Tetragonal La2Lu2In2O from first principles

This crystal was built from La2Sc2In2O (I4/mmm; itself a constructed crystal) by replacing Sc by Y, then replacing Y by Lu.

The DFT code relaxed the cell in r2SCAN, with the DFT code's soft PAW datasets, plane waves to 500 eV, Gaussian smearing of 0.1 eV. A copy was also relaxed with the hybrid HSE06, PBEsol and the machine-learned potential MACE-MPA-0.

Computing times, on virtual CPUs of a shared AMD EPYC server
Method | k-points | One run
r2SCAN | 8×8×8 | 82 s on 1 CPU
PBEsol | 8×8×8 | 42 s on 1 CPU
r2SCAN (second run) | 8×8×8 | 60 s on 1 CPU
HSE06 | 7×7×7 | 68 s on 8 CPUs
MACE-MPA-0 | n/a | under 1 s on 1 CPU
One run is the wall time to compute the 7-atom cell from scratch, at fixed geometry with those k-points, plus any analysis of its bands, orbitals and charges, which differs between methods.

HSE06 tends to make a metal's bands too wide and its moments too large, so a GGA is often nearer to measurement. The density of states is a broadened average over interpolated bands, and can be 20% or more from the value at the Fermi level itself.

data_La2Lu2In2O
_symmetry_space_group_name_H-M 'I4/mmm'
_symmetry_Int_Tables_number 139
_cell_length_a 4.665
_cell_length_b 4.665
_cell_length_c 17.001
_cell_angle_alpha 90
_cell_angle_beta 90
_cell_angle_gamma 90
loop_
_atom_site_label
_atom_site_fract_x
_atom_site_fract_y
_atom_site_fract_z
O1 0 0 0
Lu1 0 0.5 0
In1 0 0 0.3719
La1 0 0 0.1666

At 0 K, PBEsol finds no imaginary vibration at the zone centre.

Property | Method and value
Formation energy (eV/atom) | r2SCAN gives −1.348, HSE06 gives −1.291, PBEsol gives −1.195, MACE-MPA-0 gives −1.184
Volume per atom (Å³) | r2SCAN gives 26.42, HSE06 gives 26.68, PBEsol gives 25.39, MACE-MPA-0 gives 26.23
Bulk modulus (GPa) | r2SCAN gives 63, HSE06 gives 63, PBEsol gives 66, MACE-MPA-0 gives 58
Density of states at E_F (states/eV per atom) | r2SCAN gives 0.47, HSE06 gives 0.27, PBEsol gives 0.64
Shear modulus (GPa) | r2SCAN gives 41, HSE06 gives 43, PBEsol gives 36, MACE-MPA-0 gives 29
Debye temperature from elasticity (K) | r2SCAN gives 252, HSE06 gives 258, PBEsol gives 236, MACE-MPA-0 gives 214

It has no band gap in r2SCAN. It has none in HSE06 either.